Relaxed structures: Si/Si0.96875Ge0.03125 on Si(110)

Each layer is strained to the substrate's lattice, and an alloy is one quasirandom cell.

A superlattice of the two layers (Ge2Si126), relaxed in r2SCAN:
128
Lattice="7.682 0 0 0 10.864 0 0 0 30.7499" pbc="T T T"
Si 0 0.009 0.964
Si 3.841 0.002 0.958
Si 1.917 4.067 0.965
Si 5.765 4.067 0.965
Si 0 5.432 0.96
Si 3.841 5.413 0.989
Si 1.916 9.513 0.963
Si 5.766 9.513 0.963
Si 0 1.359 2.887
Si 3.841 1.357 2.882
Si 1.92 2.714 2.886
Si 5.762 2.714 2.886
Si 0 6.79 2.881
Si 3.841 6.789 2.891
Si 1.92 8.148 2.881
Si 5.762 8.148 2.881
Si 3.841 -0.001 4.802
Si 1.921 4.074 4.804
Si 5.761 4.074 4.804
Si 0 5.432 4.802
Si 3.841 5.432 4.809
Si 1.92 9.505 4.802
Si 5.762 9.505 4.802
Si 0 10.863 4.804
Si 0 1.357 6.724
Si 3.841 1.357 6.723
Si 1.92 2.715 6.724
Si 5.762 2.715 6.724
Si 0 6.79 6.723
Si 3.841 6.791 6.726
Si 1.92 8.148 6.723
Si 5.762 8.148 6.723
Si 0 0 8.645
Si 3.841 0 8.644
Si 1.92 4.074 8.644
Si 5.762 4.074 8.644
Si 0 5.432 8.644
Si 3.841 5.432 8.645
Si 1.92 9.506 8.644
Si 5.762 9.506 8.644
Si 0 1.358 10.565
Si 3.841 1.357 10.565
Si 1.921 2.716 10.565
Si 5.761 2.716 10.565
Si 0 6.79 10.564
Si 3.841 6.79 10.564
Si 1.921 8.148 10.564
Si 5.761 8.148 10.564
Si 0 -0.001 12.485
Si 3.841 -0.001 12.485
Si 1.921 4.074 12.485
Si 5.761 4.074 12.485
Si 0 5.432 12.485
Si 3.841 5.432 12.483
Si 1.92 9.505 12.485
Si 5.762 9.505 12.485
Si 0 1.357 14.406
Si 3.841 1.357 14.407
Si 1.921 2.716 14.405
Si 5.761 2.716 14.405
Si 0 6.79 14.405
Si 3.841 6.79 14.401
Si 1.921 8.147 14.405
Si 5.761 8.147 14.405
Si 1.92 4.074 16.325
Si 5.762 4.074 16.325
Si 0 5.433 16.327
Si 3.841 5.431 16.321
Si 1.921 9.504 16.327
Si 5.761 9.504 16.327
Si 0 10.861 16.325
Si 3.841 10.862 16.328
Si 0 1.356 18.243
Si 3.841 1.357 18.248
Si 1.918 2.713 18.244
Si 5.764 2.713 18.244
Si 0 6.79 18.249
Si 3.841 6.789 18.239
Si 1.92 8.148 18.249
Si 5.762 8.148 18.249
Si 3.841 5.413 20.141
Si 0 0.007 20.166
Si 3.841 0.001 20.171
Si 1.917 4.068 20.165
Si 5.765 4.068 20.165
Si 0 5.433 20.17
Si 1.917 9.511 20.168
Si 5.765 9.511 20.168
Si 0 1.359 22.093
Si 3.841 1.358 22.094
Si 1.921 2.717 22.093
Si 5.761 2.717 22.093
Si 0 6.79 22.094
Ge 3.841 6.789 22.091
Si 1.897 8.169 22.094
Si 5.785 8.169 22.094
Si 0 0.007 24.02
Si 3.841 0.001 24.017
Si 1.917 4.069 24.02
Si 5.765 4.069 24.02
Si 0 5.433 24.018
Si 3.841 5.413 24.04
Si 1.917 9.511 24.021
Si 5.765 9.511 24.021
Si 0 1.358 25.94
Si 3.841 1.357 25.94
Si 1.917 2.712 25.94
Si 5.765 2.712 25.94
Si 0 6.79 25.94
Si 3.841 6.789 25.941
Si 1.92 8.148 25.94
Si 5.762 8.148 25.94
Si 3.841 5.413 27.841
Si 0 0.007 27.86
Si 3.841 0.001 27.863
Si 1.917 4.068 27.86
Si 5.765 4.068 27.86
Si 0 5.434 27.863
Si 1.917 9.511 27.859
Si 5.765 9.511 27.859
Si 0 1.359 29.786
Si 3.841 1.359 29.785
Si 1.921 2.717 29.787
Si 5.761 2.717 29.787
Si 0 6.79 29.787
Ge 3.841 6.789 29.791
Si 1.896 8.17 29.786
Si 5.786 8.17 29.787
